Relaxed point defects in Ca8GaGe3 (Pm-3m)

Each is one defect in a periodic cell, named by the atoms that it adds and removes. Nearby atoms may have rearranged, and its site needn't be the most stable one. Unless it was free, the lattice is the bulk crystal's, which may come from another functional.

One Ca vacancy (Ca31Ga4Ge12, net moment 5.3 μB), relaxed in PBEsol:
47
Lattice="7.1495 -7.1495 -7.1495 7.1495 7.1495 -7.1495 7.1495 7.1495 7.1495" pbc="T T T"
Ca 9.067 -1.766 -8.984
Ca 12.464 1.918 -8.915
Ga 7.206 -0.064 -7.093
Ge 10.669 3.626 -7.101
Ca 8.945 -2.163 -5.353
Ca 8.935 1.808 -5.364
Ca 5.602 -5.322 -5.322
Ca 12.485 1.801 -5.347
Ca 16.101 5.335 -5.349
Ca 8.976 5.602 -5.322
Ca 5.315 -1.766 -5.232
Ca 12.533 5.315 -5.232
Ge 10.678 -0.05 -3.621
Ge 7.197 3.626 -3.63
Ge 17.925 7.197 -3.63
Ge 14.347 3.519 -3.523
Ge 7.01 -3.431 -3.431
Ge 10.868 7.01 -3.431
Ca 8.945 8.945 -2.163
Ca 5.47 5.47 -1.913
Ca 8.85 -1.763 -1.763
Ca 12.46 1.723 -1.839
Ca 8.951 1.801 -1.814
Ca 5.384 1.918 -1.834
Ca 9.067 5.315 -1.766
Ca 12.536 8.85 -1.763
Ca 16.1 8.951 -1.814
Ca 5.236 -1.679 -1.679
Ca 12.62 5.236 -1.679
Ca 1.827 1.827 -1.547
Ge 3.718 3.718 -0.139
Ga 7.206 7.206 -0.064
Ge 10.678 10.678 -0.05
Ge 10.776 3.519 0.048
Ga 7.086 0.056 0.056
Ca 5.387 5.387 1.701
Ca 12.46 12.46 1.723
Ca 4.986 1.796 1.796
Ca 8.957 1.786 1.786
Ca 8.95 5.335 1.802
Ca 8.935 8.935 1.808
Ca 12.485 8.951 1.801
Ge 7.099 3.528 3.528
Ge 10.669 7.197 3.626
Ca 5.235 5.235 5.235
Ca 8.872 5.311 5.311
Ga 7.034 7.034 7.034

One Ga vacancy (Ca32Ga3Ge12), relaxed in PBEsol:
47
Lattice="7.1495 -7.1495 -7.1495 7.1495 7.1495 -7.1495 7.1495 7.1495 7.1495" pbc="T T T"
Ge 10.755 0 -10.755
Ca 8.933 -1.777 -8.933
Ca 8.933 1.777 -8.933
Ca 12.516 1.783 -8.926
Ga 7.149 0 -7.149
Ge 10.693 3.606 -7.149
Ca 5.366 -1.777 -5.366
Ca 8.933 -1.777 -5.366
Ca 5.366 1.777 -5.366
Ca 8.933 1.777 -5.366
Ca 12.516 1.783 -5.372
Ca 12.522 5.366 -5.366
Ca 16.076 5.366 -5.366
Ca 5.298 -5.298 -5.298
Ca 5.298 5.298 -5.298
Ca 9.001 5.298 -5.298
Ge 7.149 -3.606 -3.606
Ge 7.149 3.606 -3.606
Ge 10.693 7.149 -3.606
Ge 3.544 0 -3.544
Ge 10.755 0 -3.544
Ge 14.299 3.544 -3.544
Ca 1.852 -1.852 -1.852
Ca 1.852 1.852 -1.852
Ca 12.447 1.852 -1.852
Ca 5.372 -1.783 -1.783
Ca 8.926 -1.783 -1.783
Ca 5.372 1.783 -1.783
Ca 8.926 1.783 -1.783
Ca 5.366 5.366 -1.777
Ca 8.933 5.366 -1.777
Ca 12.516 5.372 -1.783
Ca 8.933 8.933 -1.777
Ca 12.516 8.926 -1.783
Ga 7.149 0 0
Ge 3.544 3.544 0
Ge 10.755 3.544 0
Ga 7.149 7.149 0
Ge 10.755 10.755 0
Ca 5.372 1.783 1.783
Ca 8.926 1.783 1.783
Ca 5.366 5.366 1.777
Ca 8.933 5.366 1.777
Ca 8.933 8.933 1.777
Ca 1.852 1.852 1.852
Ge 7.149 3.606 3.606
Ca 5.298 5.298 5.298

One Ge vacancy (Ca32Ga4Ge11), relaxed in PBEsol:
47
Lattice="7.1495 -7.1495 -7.1495 7.1495 7.1495 -7.1495 7.1495 7.1495 7.1495" pbc="T T T"
Ge 10.725 0.014 -10.724
Ca 12.428 1.72 -8.869
Ga 14.299 0.015 -7.164
Ge 10.725 3.575 -7.163
Ga 7.149 -7.135 -7.135
Ga 7.149 -0.015 -7.135
Ca 9.02 -1.72 -5.429
Ca 5.366 1.798 -5.356
Ca 8.933 1.798 -5.356
Ca 12.515 1.794 -5.352
Ca 16.083 1.794 -5.352
Ca 5.366 5.352 -5.356
Ca 8.933 5.352 -5.356
Ca 12.515 5.356 -5.352
Ca 16.083 5.356 -5.352
Ge 3.575 -0.014 -3.575
Ge 10.724 -0.014 -3.575
Ge 7.149 3.575 -3.575
Ge 14.299 3.575 -3.575
Ge 10.724 7.163 -3.575
Ca 5.366 1.798 -1.794
Ca 8.933 1.798 -1.794
Ca 12.515 1.794 -1.798
Ca 16.083 1.794 -1.798
Ca 5.366 5.352 -1.794
Ca 8.933 5.352 -1.794
Ca 12.515 5.356 -1.798
Ca 16.083 5.356 -1.798
Ca 12.525 8.939 -1.789
Ca 16.073 8.939 -1.789
Ca 5.279 -1.72 -1.72
Ca 9.02 -1.72 -1.72
Ca 9.02 8.869 -1.72
Ga 7.149 -0.015 -0.015
Ge 3.574 3.575 0.014
Ge 10.725 3.575 0.014
Ge 10.724 10.724 -0.014
Ca 1.87 1.72 1.72
Ca 12.428 1.72 1.72
Ca 12.428 5.429 1.72
Ca 5.376 1.789 1.789
Ca 8.923 1.789 1.789
Ca 5.376 5.36 1.789
Ca 8.923 5.36 1.789
Ge 7.149 3.575 3.575
Ca 5.376 5.36 5.36
Ca 8.923 5.36 5.36
